Relaxed crystal structures

LiNbS2 (R3m), relaxed in r2SCAN+rVV10:
{"group": "R3m", "cell": {"a": 3.359, "c": 19.253}, "sites": [["Li", "3a", 0, 0, 0.8333], ["Nb", "3a", 0, 0, -0.0014], ["S", "3a", 0, 0, 0.2502], ["S", "3a", 0, 0, 0.4139]]}

NaNbS2 (R3m), relaxed in r2SCAN+rVV10:
{"group": "R3m", "cell": {"a": 3.407, "c": 21.032}, "sites": [["Na", "3a", 0, 0, 0.8338], ["Nb", "3a", 0, 0, 0.0013], ["S", "3a", 0, 0, 0.2607], ["S", "3a", 0, 0, 0.4084]]}

NaNbS2 (P-6m2), relaxed in r2SCAN+rVV10:
{"group": "P-6m2", "cell": {"a": 3.397, "c": 7.123}, "sites": [["Na", "1b", 0, 0, 0.5], ["Nb", "1a", 0, 0, 0], ["S", "2h", "1/3", "2/3", 0.2187]]}

RbNbS2 (R3m), relaxed in r2SCAN+rVV10:
{"group": "R3m", "cell": {"a": 3.476, "c": 23.959}, "sites": [["Rb", "3a", 0, 0, 0.8333], ["Nb", "3a", 0, 0, 0.0015], ["S", "3a", 0, 0, 0.2709], ["S", "3a", 0, 0, 0.3983]]}

CsNbS2 (R3m), relaxed in r2SCAN:
{"group": "R3m", "cell": {"a": 3.541, "c": 24.992}, "sites": [["Cs", "3a", 0, 0, 0.8322], ["Nb", "3a", 0, 0, 0.0005], ["S", "3a", 0, 0, 0.2732], ["S", "3a", 0, 0, 0.394]]}

RbNbS2 (R3m), relaxed in r2SCAN:
{"group": "R3m", "cell": {"a": 3.494, "c": 24.056}, "sites": [["Rb", "3a", 0, 0, 0.8333], ["Nb", "3a", 0, 0, 0.0015], ["S", "3a", 0, 0, 0.2713], ["S", "3a", 0, 0, 0.3979]]}
